Relaxed structures: P42/mnm CrO2(110) on Fm-3m Ag(110)

2 cells of CrO2(110) on 3 of Ag(110), with [001] along [1-10]; the film is strained by −0.9% and −1.7% in the plane and +1.5% along its normal. The learned potential PET-MAD placed the film on the substrate, for up to three pairs of terminations. DFT then relaxed up to 6 Å on each side of the interface, with the rest of the substrate held and the rest of the film rigid, and the same atoms of each slab alone.

The interface (24 Ag, 16 Cr and 32 O atoms), relaxed in r2SCAN+rVV10:
72
Lattice="2.8869 0 0 0 12.248 0 0 0 38.4" pbc="T T F"
Ag 1.444 2.042 7.497
Ag 1.444 6.125 7.497
Ag 1.444 10.208 7.497
Ag 0.003 0.001 8.821
Ag 0.003 4.084 8.821
Ag 0.003 8.166 8.821
Ag 1.448 2.042 10.321
Ag 1.448 6.125 10.321
Ag 1.448 10.207 10.321
Ag 0.001 0.001 11.744
Ag 0.001 4.083 11.744
Ag 0.001 8.166 11.744
Ag 1.446 6.123 13.081
Ag 1.447 1.979 13.215
Ag 1.447 10.272 13.214
Ag 0.006 3.999 14.571
Ag 0.006 8.245 14.564
Ag 0.006 0.005 14.763
Ag 1.452 6.124 15.792
Ag 1.453 10.168 16.234
Ag 1.453 2.078 16.252
Ag 0.009 4.413 17.335
Ag 0.009 7.842 17.329
Ag 0.013 12.239 17.546
O 1.457 2.979 18.586
O 1.457 9.261 18.589
O 0.016 4.929 19.742
O 0.016 7.307 19.74
O 0.015 1.157 19.8
O 0.015 11.078 19.809
Cr 0.016 3.026 19.899
Cr 0.016 9.209 19.901
Cr 1.458 6.118 20.072
Cr 1.458 12.241 20.129
O 1.457 3.049 21.137
O 1.457 9.185 21.139
O 1.458 6.118 21.835
O 1.458 12.242 21.88
O 0.015 1.846 23.073
Cr 1.458 3.056 23.065
O 0.015 4.266 23.064
Cr 0.014 6.118 23.12
O 0.015 7.969 23.066
Cr 1.458 9.179 23.066
O 0.015 10.39 23.071
Cr 0.014 12.242 23.142
O 1.457 6.117 24.317
O 1.457 12.241 24.317
O 1.457 3.055 24.983
O 1.457 9.179 24.983
O 0.014 1.202 26.231
Cr 0.014 3.055 26.231
O 0.014 4.909 26.231
Cr 1.457 6.117 26.231
O 0.014 7.326 26.231
Cr 0.014 9.179 26.231
O 0.014 11.033 26.231
Cr 1.457 12.241 26.231
O 1.457 3.055 27.479
O 1.457 9.179 27.479
O 1.457 6.117 28.144
O 1.457 12.241 28.144
O 0.014 1.847 29.392
Cr 1.457 3.055 29.392
O 0.014 4.264 29.392
Cr 0.014 6.117 29.392
O 0.014 7.971 29.392
Cr 1.457 9.179 29.392
O 0.014 10.388 29.392
Cr 0.014 12.241 29.392
O 1.457 6.117 30.64
O 1.457 12.241 30.64

The strained slab of P42/mnm CrO2(110) alone (16 Cr and 32 O atoms), relaxed in r2SCAN+rVV10:
48
Lattice="2.8869 0 0 0 12.248 0 0 0 25.6" pbc="T T F"
O 1.49 3.05 6.925
O 1.49 9.175 6.925
O 0.046 1.161 8.006
Cr 0.035 3.05 7.961
O 0.046 4.94 8.006
O 0.046 7.285 8.006
Cr 0.035 9.175 7.961
O 0.046 11.064 8.006
Cr 1.492 6.112 8.263
Cr 1.492 12.236 8.263
O 1.486 3.051 9.322
O 1.486 9.175 9.322
O 1.492 6.112 10.018
O 1.491 12.236 10.018
O 0.047 1.84 11.228
Cr 1.492 3.051 11.192
O 0.047 4.261 11.228
O 0.047 7.964 11.228
Cr 1.492 9.175 11.192
O 0.047 10.385 11.228
Cr 0.047 6.113 11.289
Cr 0.047 12.237 11.289
O 1.49 6.112 12.467
O 1.49 12.236 12.467
O 1.49 3.051 13.133
O 1.49 9.175 13.133
O 0.047 1.197 14.381
Cr 0.047 3.051 14.381
O 0.047 4.904 14.381
Cr 1.49 6.112 14.381
O 0.047 7.321 14.381
Cr 0.047 9.175 14.381
O 0.047 11.028 14.381
Cr 1.49 12.236 14.381
O 1.49 3.051 15.629
O 1.49 9.175 15.629
O 1.49 6.112 16.294
O 1.49 12.236 16.294
O 0.047 1.842 17.542
Cr 1.49 3.051 17.542
O 0.047 4.259 17.542
Cr 0.047 6.112 17.542
O 0.047 7.966 17.542
Cr 1.49 9.175 17.542
O 0.047 10.383 17.542
Cr 0.047 12.236 17.542
O 1.49 6.112 18.79
O 1.49 12.236 18.79
